Relaxed point defects in Cu2CdGeSeS3 (Cm)

Each is one defect in a periodic cell, named by the atoms that it adds and removes. Nearby atoms may have rearranged, and its site needn't be the most stable one. Unless it was free, the lattice is the bulk crystal's, which may come from another functional.

One interstitial Be atom (BeCd6Cu12Ge6S18Se6, charge +2), relaxed in r2SCAN:
49
Lattice="3.8793 -7.861 -5.3175 3.9934 -7.861 5.3078 -7.8726 -7.861 0.0097" pbc="T T T"
S 1.884 -9.506 -4.218
S -2.025 -13.559 -4.113
Cd 1.705 -11.526 -2.782
Cd -1.998 -15.696 -2.74
Ge -2.11 -11.8 -2.702
Ge 1.86 -7.783 -2.742
S 3.995 -11.918 -1.548
Se 3.797 -15.592 -1.447
S 0.09 -15.728 -1.285
S -3.867 -11.833 -1.284
S 0.12 -7.865 -1.301
Se 3.716 -7.921 -1.266
Se -0.173 -19.63 -1.224
Se -0.282 -11.811 -1.189
Se -4.099 -7.842 -1.224
Se -0.211 -3.91 -1.222
Cu 0.033 -21.707 0.039
Cu 0.013 -17.574 0.017
Cu -3.946 -13.734 -0.021
Cu -3.95 -9.961 -0.008
Cu -0.042 -9.719 0.002
Cu -0.027 -6 -0.005
Cu -4.002 -5.73 -0.04
Cu 0.023 -1.839 0.01
Cu -0.028 -13.894 0.052
Cu 3.946 -13.61 0.051
Cu 3.932 -9.907 0.102
Cu 3.943 -18.005 0.184
S 5.904 -13.881 1.147
S 1.947 -13.607 1.15
S 1.928 -10.127 1.093
S -2.022 -9.655 1.147
S 1.939 -17.877 1.195
S -1.968 -17.493 1.183
S -2.022 -13.952 1.177
S -5.906 -9.97 1.155
S -1.907 -6.03 1.322
S 1.852 -5.751 1.295
Cd -1.92 -11.806 2.54
Cd 2.237 -8.102 2.512
Be -0.016 -5.871 2.536
Cd -1.945 -19.624 2.574
Ge -1.962 -15.709 2.594
Cd 2.03 -15.729 2.563
Ge 1.951 -11.847 2.57
Ge -5.83 -11.692 2.564
Ge -2.098 -7.947 2.582
S -3.696 -15.697 4.042
S 0.175 -11.766 3.963

One interstitial Be atom (BeCd6Cu12Ge6S18Se6), loosely relaxed in r2SCAN:
49
Lattice="3.8793 -7.861 -5.3175 3.9934 -7.861 5.3078 -7.8726 -7.861 0.0097" pbc="T T T"
S -1.849 -13.602 -4.378
S 1.976 -9.682 -4.125
Ge -2.342 -11.69 -3.012
Cd -1.943 -15.363 -2.668
Cd 1.818 -11.81 -2.677
Ge 1.95 -7.882 -2.737
Ge 5.771 -11.782 -2.372
S 0.179 -15.691 -1.365
Se 3.838 -15.619 -1.354
Se -0.067 -3.943 -1.428
Se -0.38 -11.782 -1.348
Se -4.01 -7.981 -1.278
S 0.195 -7.838 -1.312
S 3.936 -11.775 -1.155
Se 3.786 -7.833 -1.217
Se -0.119 -19.662 -1.12
S -4.323 -11.851 -0.901
Cu 4.184 -17.737 -0.203
Cu -3.757 -5.857 -0.164
Cu -0.056 -13.809 -0.071
Cu -0.046 -9.758 -0.097
Cu 0.117 -21.831 0.008
Cu 0.177 -17.513 -0.002
Cu 0.025 -5.928 -0.029
Cu 0.059 -2.003 0.004
Cu 3.937 -13.668 0.096
Cu 3.976 -9.882 0.083
Cu -3.99 -9.903 0.229
Cu -4.013 -13.774 0.284
Be -5.899 -11.791 0.27
S 2.227 -17.735 0.91
S -1.876 -17.45 1.093
S 5.963 -14.023 1.093
S 1.905 -13.622 1.145
S 1.92 -10.048 1.097
S -1.924 -6.04 1.149
S -1.971 -13.945 1.228
S -1.967 -9.634 1.183
S -6.013 -10.033 1.448
S 1.801 -5.663 1.435
Cd -1.724 -19.663 2.32
Cd 2.126 -15.809 2.484
Ge 1.949 -11.83 2.481
Ge -1.942 -7.824 2.533
Ge -1.884 -15.755 2.587
Cd -1.882 -11.774 2.571
Cd 2.147 -8.094 2.63
S 0.264 -11.8 3.944
S -3.646 -15.822 4.002

One interstitial Be atom (BeCd6Cu12Ge6S18Se6, charge +1, atomic moments summing to 0.8 μB), loosely relaxed in r2SCAN:
49
Lattice="3.8793 -7.861 -5.3175 3.9934 -7.861 5.3078 -7.8726 -7.861 0.0097" pbc="T T T"
S -1.922 -13.567 -4.266
S 1.942 -9.667 -4.134
Cd 1.945 -11.816 -2.752
Ge -2.058 -11.736 -2.844
Cd -1.94 -15.491 -2.692
Ge 1.922 -7.882 -2.741
Ge 5.799 -11.793 -2.438
S 0.165 -15.721 -1.35
Se 3.786 -15.651 -1.314
Se -0.197 -11.799 -1.273
Se -4.076 -7.906 -1.251
S 0.183 -7.854 -1.302
Se 3.778 -7.865 -1.253
Se -0.141 -3.928 -1.336
S -4.163 -11.822 -1.174
S 3.986 -11.79 -1.183
Se -0.127 -19.653 -1.134
Cu 4.064 -17.74 -0.109
Cu -3.823 -5.818 -0.071
Cu 0.092 -21.802 0.02
Cu 0.121 -17.529 0.028
Cu -0.015 -13.87 -0.018
Cu -0.01 -9.738 -0.035
Cu 0.033 -5.968 -0.019
Cu 0.047 -1.933 0.026
Cu -3.959 -13.712 0.103
Cu 3.927 -13.667 0.093
Be -5.717 -11.782 0.132
Cu -3.952 -9.929 0.09
Cu 3.962 -9.903 0.072
S 2.112 -17.786 1.051
S -1.913 -17.44 1.113
S 5.943 -14.024 1.097
S 1.944 -10.036 1.131
S -1.928 -6.074 1.148
S -1.977 -13.936 1.192
S 1.923 -13.61 1.179
S -1.975 -9.65 1.164
S -5.952 -10.077 1.342
S 1.893 -5.632 1.313
Cd 5.923 -11.803 2.291
Ge 1.915 -11.815 2.523
Ge -1.964 -7.853 2.538
Cd 2.085 -15.763 2.556
Ge -1.936 -15.727 2.58
Cd -1.895 -11.785 2.561
Cd 2.091 -8.033 2.634
S -3.686 -15.779 4.007
S 0.219 -11.787 3.984
